Relaxed point defects in Ti19Hf2Al39 (Pmmm)

Each is one defect in a periodic cell, named by the atoms that it adds and removes. Nearby atoms may have rearranged, and its site needn't be the most stable one. Unless it was free, the lattice is the bulk crystal's, which may come from another functional.

One interstitial H atom (Al78HHf4Ti38, net moment 2.4 μB), relaxed in r2SCAN with the lattice free:
121
Lattice="-3.9624 -3.9599 0 0 7.9199 0 0 19.7996 -60.9463" pbc="T T T"
Al -1.981 17.818 -58.883
Al -1.981 21.778 -58.883
Hf 0 19.798 -58.564
Hf 0 23.758 -58.581
Al -1.981 19.798 -56.581
Al 0 21.779 -56.581
Al -1.981 23.758 -56.581
Al 0 25.737 -56.581
Ti 0 19.798 -54.689
Ti 0 23.758 -54.69
Al -1.981 17.818 -54.498
Al -1.981 21.778 -54.498
Al 0 17.818 -52.629
Al 0 21.778 -52.629
Ti -1.981 15.838 -52.429
Ti -1.981 19.798 -52.429
Al -1.981 17.818 -50.546
Al 0 19.798 -50.546
Al -1.981 21.778 -50.546
Al 0 23.758 -50.547
Ti -1.981 15.838 -48.664
Ti -1.981 19.798 -48.664
Al 0 17.818 -48.464
Al 0 21.778 -48.464
Al 0 15.838 -46.596
Al 0 19.798 -46.596
Ti -1.981 13.858 -46.396
Ti -1.981 17.818 -46.396
Al -1.981 15.838 -44.513
Al 0 17.818 -44.514
Al -1.981 19.798 -44.513
Al 0 21.778 -44.514
Ti -1.981 13.858 -42.631
Ti -1.981 17.818 -42.631
Al 0 15.838 -42.431
Al 0 19.798 -42.431
Al -1.981 11.878 -40.565
Al -1.981 15.838 -40.565
Ti 0 13.858 -40.362
Ti 0 17.818 -40.362
Al -1.981 13.858 -38.481
Al 0 15.838 -38.484
Al -1.981 17.818 -38.481
Al 0 19.798 -38.484
Ti 0 13.858 -36.603
Ti 0 17.818 -36.603
Al -1.981 11.878 -36.404
Al -1.981 15.838 -36.404
Al -1.981 9.898 -34.534
Al -1.981 13.858 -34.534
Ti 0 11.878 -34.337
Ti 0 15.838 -34.337
Al -1.981 11.878 -32.461
Al 0 13.858 -32.459
Al -1.981 15.838 -32.461
Al 0 17.818 -32.459
Al -1.981 9.898 -30.478
Ti 0 11.878 -30.478
Al -1.981 13.858 -30.478
Ti 0 15.838 -30.478
Al -1.981 7.918 -28.494
Al 0 9.898 -28.497
Al -1.981 11.878 -28.494
Al 0 13.858 -28.497
Ti 0 11.878 -26.619
Ti 0 15.838 -26.619
Al -1.981 9.898 -26.421
Al -1.981 13.858 -26.421
Al -1.981 7.918 -24.551
Al -1.981 11.878 -24.551
Ti 0 9.898 -24.352
Ti 0 13.858 -24.352
Al -1.981 5.938 -22.474
Al 0 7.918 -22.471
Al -1.981 9.898 -22.474
Al 0 11.878 -22.471
Ti 0 9.898 -20.593
Ti 0 13.858 -20.593
Al -1.981 7.918 -20.39
Al -1.981 11.878 -20.39
Al 0 7.918 -18.525
Al 0 11.878 -18.524
Ti -1.981 5.938 -18.324
Ti -1.981 9.898 -18.324
Al -1.981 3.958 -16.442
Al 0 5.938 -16.442
Al -1.981 7.918 -16.442
Al 0 9.898 -16.442
Ti -1.981 5.938 -14.56
Ti -1.981 9.898 -14.56
Al 0 7.918 -14.36
Al 0 11.878 -14.36
Al 0 5.938 -12.491
Al 0 9.898 -12.491
Ti -1.981 3.958 -12.291
Ti -1.981 7.918 -12.291
Al -1.981 1.978 -10.409
Al 0 3.958 -10.409
Al -1.981 5.938 -10.409
Al 0 7.918 -10.409
Ti -1.981 3.958 -8.526
Ti -1.981 7.918 -8.526
Al 0 5.938 -8.326
Al 0 9.899 -8.326
Al -1.981 1.978 -6.458
Al -1.981 5.938 -6.458
Ti 0 3.958 -6.265
Ti 0 7.918 -6.265
Al -1.982 -0.002 -4.374
Al 0 1.979 -4.375
Al -1.98 3.958 -4.374
Al 0 5.937 -4.375
Hf 0 3.958 -2.371
Hf 0 7.918 -2.39
Al -1.981 1.978 -2.073
Al -1.981 5.938 -2.073
H 0 7.918 -0.282
Ti -2.005 -0.002 -0.002
Ti 0 2.003 -0.002
Ti -1.957 3.958 -0.002
Ti 0 5.913 -0.002
